Relaxed surfaces of HgCd3Te8 (R-3)

Miller indices refer to the conventional cell with roughly a = 10.2 Å, c = 12.4 Å. A slab's termination, or an adsorbate's site, needn't be the most stable one. Unless it was free, the lattice is the bulk crystal's, which may come from another functional.

A (10-11) slab (6 Cd, 2 Hg and 16 Te atoms), relaxed in r2SCAN+rVV10 with the first 12 atoms held:
24
Lattice="7.1876 0 0 -0.0165 7.1876 0 0 0 26.7655" pbc="T T F"
Te 4.366 0.808 10.778
Te 6.379 4.364 10.769
Hg 0 0 11.578
Cd 3.586 3.594 11.578
Te 0.792 2.823 12.388
Te 2.805 6.38 12.379
Te 4.375 2.806 14.378
Te 6.357 6.394 14.4
Cd 3.586 0.008 15.172
Cd 7.171 3.602 15.172
Te 0.798 0.811 15.944
Te 2.779 4.398 15.966
Te 4.332 2.553 7.045
Te 6.447 6.14 7.048
Cd 6.917 3.351 8.14
Cd 3.871 6.961 8.141
Te 0.842 0.627 8.595
Te 2.78 4.221 8.627
Te 4.439 0.657 18.083
Te 6.368 4.202 18.116
Cd 3.245 3.313 18.584
Hg 0.51 6.783 18.555
Te 0.708 2.529 19.696
Te 3.001 6.145 19.735

A (3-2-12) slab (24 Cd, 8 Hg and 64 Te atoms), relaxed in r2SCAN+rVV10 with the first 40 atoms held:
96
Lattice="10.1765 0 0 0.0466 24.8795 0 0 0 26.1128" pbc="T T F"
Te 8.766 5.773 10.917
Te 8.79 18.213 10.917
Te 0.008 1.594 11.411
Te 0.031 14.034 11.411
Cd 2.556 0.005 11.59
Cd 7.644 0.005 11.59
Te 2.591 4.85 11.582
Te 2.544 7.599 11.598
Cd 2.579 12.445 11.59
Cd 7.667 12.445 11.59
Te 2.615 17.29 11.582
Te 2.567 20.039 11.598
Te 5.127 10.855 11.769
Te 5.15 23.295 11.769
Te 6.545 6.676 12.262
Te 6.568 19.116 12.262
Te 9.084 9.914 12.408
Te 9.107 22.354 12.408
Hg 0.023 4.153 13.056
Cd 5.112 4.153 13.056
Hg 0.047 16.593 13.056
Cd 5.135 16.593 13.056
Te 1.162 10.832 13.705
Te 1.186 23.272 13.705
Te 3.678 1.63 13.851
Te 3.702 14.069 13.851
Te 5.119 9.891 14.344
Te 5.143 22.331 14.344
Te 7.68 0.707 14.515
Te 7.632 3.456 14.531
Cd 2.579 8.301 14.523
Cd 7.667 8.301 14.523
Te 7.703 13.146 14.515
Te 7.655 15.895 14.531
Cd 2.602 20.741 14.523
Cd 7.691 20.741 14.523
Te 0.039 6.711 14.702
Te 0.062 19.151 14.702
Te 1.457 2.533 15.195
Te 1.48 14.973 15.195
Te 2.23 20.911 6.792
Te 5.668 17.935 7.637
Te 5.444 5.639 7.74
Te 1.019 18.661 7.828
Te 0.716 4.856 7.999
Te 3.755 9.586 8.02
Te 8.152 21.399 8.337
Te 8.031 8.902 8.483
Cd 5.336 11.789 8.506
Te 8.079 11.675 8.606
Te 7.674 24.119 8.62
Te 9.808 2.462 8.677
Cd 3.337 4.234 8.84
Te 10.142 15.037 8.811
Cd 3.233 17.17 8.794
Te 2.541 22.75 8.819
Hg 0.214 24.083 8.766
Cd 7.643 16.381 8.941
Cd 7.303 4.171 9.111
Te 1.607 10.845 9.212
Te 3.942 1.427 9.335
Te 3.946 14.131 9.376
Hg 6.077 19.883 9.585
Hg 5.506 7.868 9.693
Cd 0.134 8.512 10.232
Cd 0.106 20.592 10.235
Te 6.157 14.894 10.85
Te 6.041 2.346 10.873
Te 4.205 18.4 15.239
Te 4.089 5.851 15.263
Cd 10.14 0.154 15.878
Cd 10.113 12.234 15.881
Hg 4.74 12.877 16.419
Hg 4.17 0.863 16.527
Te 6.3 6.614 16.737
Te 6.304 19.319 16.778
Te 8.639 9.901 16.901
Cd 2.943 16.574 17.002
Cd 2.603 4.365 17.172
Cd 7.013 3.576 17.319
Te 0.105 5.708 17.302
Cd 6.91 16.512 17.273
Hg 10.079 21.542 17.347
Te 7.752 22.875 17.293
Te 0.438 18.283 17.435
Te 2.168 9.071 17.507
Te 2.619 21.507 17.493
Cd 4.911 8.956 17.607
Te 2.215 11.844 17.63
Te 2.141 24.227 17.776
Te 6.491 11.159 18.093
Te 9.531 15.89 18.114
Te 9.228 2.084 18.285
Te 4.802 15.107 18.373
Te 4.578 2.811 18.476
Te 8.064 24.714 19.321

A (10-11) slab (12 Cd, 4 Hg and 32 Te atoms), relaxed in r2SCAN+rVV10 with the first 20 atoms held:
48
Lattice="7.1876 0 0 0.033 14.3752 0 0 0 28.7643" pbc="T T F"
Cd 7.188 3.586 11.593
Cd 3.602 7.179 11.593
Cd 7.204 10.773 11.593
Cd 3.619 14.367 11.593
Te 4.392 4.382 12.388
Te 0.809 6.371 12.366
Te 4.408 11.569 12.388
Te 0.825 13.559 12.366
Te 4.366 0.799 14.378
Te 0.814 2.82 14.387
Te 4.383 7.986 14.378
Te 0.831 10.007 14.387
Hg 0 0 15.187
Cd 3.602 3.594 15.187
Hg 0.016 7.188 15.187
Cd 3.619 10.781 15.187
Te 6.39 4.368 15.988
Te 2.838 6.389 15.997
Te 6.406 11.556 15.988
Te 2.855 13.577 15.997
Te 4.354 8.162 7.069
Te 0.809 9.798 7.1
Hg 6.707 7.023 8.173
Cd 3.259 10.825 8.2
Te 6.913 4.235 8.549
Te 3.37 13.686 8.558
Te 2.735 6.644 8.693
Te 6.331 11.303 8.682
Cd 4.255 4.344 8.928
Hg 0.724 13.564 8.876
Te 6.41 0.815 10.78
Te 2.818 2.755 10.788
Te 6.371 8.028 10.927
Te 2.779 9.938 10.911
Te 2.968 2.687 17.881
Te 2.846 10.108 18.131
Te 6.477 0.774 18.152
Te 6.404 8 18.206
Cd 3.497 7.287 18.652
Cd 0.031 11.03 18.684
Cd 3.726 14.149 18.727
Cd 0.381 3.477 19.019
Te 4.514 4.233 19.595
Te 0.906 6.39 19.737
Te 4.517 11.542 19.81
Te 0.959 13.615 19.754
Te 3.69 2.622 21.701
Te 1.066 3.256 21.817

A (2-1-13) slab (12 Cd, 4 Hg and 32 Te atoms), relaxed in r2SCAN+rVV10 with the first 17 atoms held:
48
Lattice="7.1876 0 0 -0.0165 16.0572 0 0 0 27.0696" pbc="T T F"
Te 6.39 1.23 11.345
Te 2.796 14.801 11.853
Te 4.366 10.711 12.041
Cd 3.602 1.601 12.395
Hg 0 9.63 12.395
Te 2.822 8.549 12.749
Te 4.392 4.459 12.937
Te 0.814 1.973 13.445
Te 6.379 13.895 13.625
Cd 0 4.815 14.004
Cd 3.586 12.844 14.004
Te 0.792 11.792 14.383
Te 6.373 7.657 14.563
Te 2.796 5.171 15.071
Te 4.366 1.081 15.258
Hg 0 0 15.613
Cd 3.586 8.029 15.613
Te 6.35 1.197 7.127
Te 0.941 15.225 7.684
Te 6.369 11.206 7.975
Te 3.091 8.32 8.097
Cd 3.82 0.243 8.239
Cd 0.462 8.787 8.513
Te 4.126 4.482 8.598
Hg 6.582 3.219 9.257
Cd 3.71 10.793 9.273
Te 2.665 2.397 9.628
Te 4.408 13.968 9.752
Te 0.841 11.724 10.145
Cd 0.164 14.645 10.427
Cd 3.31 6.608 10.482
Te 6.254 7.434 10.498
Te 0.717 5.299 11
Te 2.763 14.977 15.885
Te 4.391 10.867 16.133
Te 6.65 3.726 16.737
Te 0.778 8.534 16.653
Cd 0.084 11.468 17.148
Cd 3.9 3.429 17.272
Hg 7.133 6.117 18.079
Te 2.833 11.485 18.318
Te 0.029 1.006 18.413
Te 4.472 7.304 18.517
Cd 3.641 14.395 18.541
Te 2.711 5.276 19.149
Te 4.62 1.028 19.319
Te 6.131 12.943 19.31
Te 0.893 14.778 19.966

A (21-31) slab (12 Cd, 4 Hg and 32 Te atoms), relaxed in r2SCAN+rVV10 with the first 17 atoms held:
48
Lattice="7.1876 0 0 -0.0495 16.0867 0 0 0 27.0211" pbc="T T F"
Te 6.346 13.199 11.271
Te 2.772 15.722 11.811
Te 4.375 3.761 11.985
Cd 7.171 4.828 12.34
Cd 3.553 12.872 12.34
Te 2.779 5.895 12.695
Te 4.333 10.021 12.868
Te 0.759 12.544 13.408
Te 6.373 0.55 13.613
Cd 3.586 1.613 13.945
Hg 7.155 9.656 13.945
Te 0.798 2.676 14.278
Te 6.362 6.769 14.482
Te 2.789 9.291 15.022
Te 4.342 13.417 15.196
Cd 3.569 6.441 15.551
Cd 7.138 14.485 15.551
Te 6.261 13.15 7.061
Te 0.897 15.21 7.397
Te 6.308 3.197 7.965
Te 3.072 6.017 8.037
Cd 3.745 14.209 8.144
Hg 0.433 5.615 8.4
Te 4.196 9.988 8.579
Cd 3.554 3.5 9.258
Cd 6.722 11.216 9.251
Te 2.64 12.034 9.57
Te 4.406 0.428 9.676
Te 0.736 2.638 10.148
Hg 0.37 15.676 10.134
Cd 3.295 7.774 10.347
Te 6.246 6.96 10.45
Te 0.729 9.094 10.91
Te 2.665 15.515 15.76
Te 4.471 3.57 16.094
Te 0.77 5.964 16.594
Te 6.487 10.598 16.729
Hg 0.768 2.909 17.128
Cd 3.746 11.096 17.272
Te 6.441 0.66 17.797
Cd 7.138 8.262 18.112
Te 3.195 2.905 18.449
Te 0.006 13.009 18.356
Te 4.406 7.134 18.453
Cd 3.44 15.953 18.462
Te 2.625 9.156 19.127
Te 4.557 13.305 19.245
Te 0.78 15.628 19.751

A (11-23) slab (12 Cd, 4 Hg and 32 Te atoms), relaxed in r2SCAN+rVV10 with the first 16 atoms held:
48
Lattice="7.1876 0 0 0.0165 16.0572 0 0 0 27.074" pbc="T T F"
Te 0.798 6.082 11.32
Te 2.796 14.088 11.316
Cd 3.586 6.416 12.383
Cd 7.188 14.445 12.383
Te 6.373 6.75 13.445
Te 4.392 14.801 13.449
Te 4.366 10.707 13.625
Te 6.379 2.669 13.662
Cd 3.586 1.601 13.991
Hg 7.188 9.63 13.991
Te 0.792 0.533 14.32
Te 2.822 8.553 14.358
Te 2.796 4.459 14.533
Te 0.814 12.51 14.537
Cd 7.188 4.815 15.6
Cd 3.602 12.844 15.6
Te 6.173 6.093 7.094
Te 4.645 14.096 7.175
Te 0.795 4.024 7.458
Te 2.961 11.959 7.629
Te 0.922 0.101 7.993
Te 2.665 8.112 7.989
Cd 3.277 5.373 8.121
Hg 0.671 13.407 8.291
Cd 7.105 7.833 9.221
Cd 3.711 15.851 9.225
Te 6.471 0.553 10.178
Hg 0.327 3.323 10.227
Te 4.321 8.519 10.172
Te 4.484 4.318 10.446
Te 6.339 12.35 10.419
Cd 3.412 11.303 10.503
Te 0.719 10.174 11.046
Te 2.909 2.152 11.072
Te 4.57 0.76 16.727
Te 4.353 5.235 16.676
Te 6.431 13.288 16.654
Te 6.24 8.788 16.781
Hg 0.693 0.222 17.2
Cd 3.237 8.112 17.172
Te 0.706 6.799 17.722
Te 3.03 14.805 17.796
Te 2.741 10.844 18.016
Te 0.854 2.911 18.085
Cd 3.956 2.958 18.413
Cd 6.851 11.05 18.403
Te 4.578 11.338 20.035
Te 6.187 3.24 20.097

A (3-1-21) slab (12 Cd, 4 Hg and 32 Te atoms), relaxed in r2SCAN+rVV10 with the first 16 atoms held:
48
Lattice="7.1876 0 0 0.0495 16.0867 0 0 0 27.0716" pbc="T T F"
Te 4.383 6.783 11.296
Te 6.428 14.851 11.326
Hg 7.204 6.43 12.377
Cd 3.635 14.474 12.377
Te 0.842 14.096 13.429
Te 2.838 6.078 13.459
Te 0.814 2.165 13.613
Te 2.829 10.191 13.628
Cd 3.602 3.215 13.983
Cd 7.221 11.258 13.983
Te 4.425 12.326 14.338
Te 6.39 4.265 14.353
Te 4.366 0.353 14.508
Te 6.412 8.421 14.537
Hg 0 0 15.589
Cd 3.619 8.043 15.589
Te 1.076 14.989 7.023
Te 2.598 6.876 7.121
Te 6.399 0.907 7.64
Te 4.403 8.917 7.679
Te 6.248 4.784 7.97
Te 4.591 12.824 7.992
Cd 6.894 7.523 8.148
Cd 3.98 15.568 8.115
Hg 0.216 13.262 9.118
Cd 3.491 5.059 9.183
Te 0.734 4.304 10.118
Te 2.921 12.391 10.149
Te 2.729 0.521 10.469
Cd 7.001 1.537 10.501
Te 0.91 8.586 10.486
Cd 3.844 9.591 10.525
Te 4.312 2.699 11.056
Te 6.509 10.749 11.075
Te 2.711 4.086 16.75
Te 0.789 7.695 16.681
Te 0.971 12.162 16.721
Te 2.93 15.758 16.723
Cd 6.904 4.866 17.129
Cd 3.977 12.897 17.12
Te 4.323 6.11 17.705
Te 6.542 14.155 17.707
Te 4.471 10.161 18.034
Te 6.401 2.151 18.065
Cd 3.403 1.935 18.496
Hg 0.313 10.003 18.528
Te 1.072 1.581 20.046
Te 2.623 9.706 20.059
